Relaxed surfaces of SnPt2O6 (P-31m)

Miller indices refer to the conventional cell with roughly a = 5.4 Å, c = 4.3 Å. A slab's termination, or an adsorbate's site, needn't be the most stable one. Unless it was free, the lattice is the bulk crystal's, which may come from another functional.

A (0001) slab (18 O, 6 Pt and 3 Sn atoms), relaxed in r2SCAN+rVV10:
27
Lattice="5.4354 0 0 -2.7177 4.7072 0 0 0 24.6524" pbc="T T F"
O 3.561 0 7.132
O 0.937 1.623 7.132
O -1.781 3.084 7.132
Sn 0 0 8.069
Pt 2.718 1.569 8.104
Pt 0 3.138 8.104
O 1.849 0 9.053
O -0.925 1.601 9.053
O 1.793 3.106 9.053
O 3.575 0 11.368
O 0.93 1.611 11.368
O -1.788 3.096 11.368
Sn 0 0 12.326
Pt 2.718 1.569 12.326
Pt 0 3.138 12.326
O 1.86 0 13.284
O -0.93 1.611 13.284
O 1.788 3.096 13.284
O 3.586 0 15.6
O 0.925 1.601 15.6
O -1.793 3.106 15.6
Pt 2.718 1.569 16.548
Pt 0 3.138 16.548
Sn 0 0 16.583
O 1.874 0 17.52
O -0.937 1.623 17.52
O 1.781 3.084 17.52
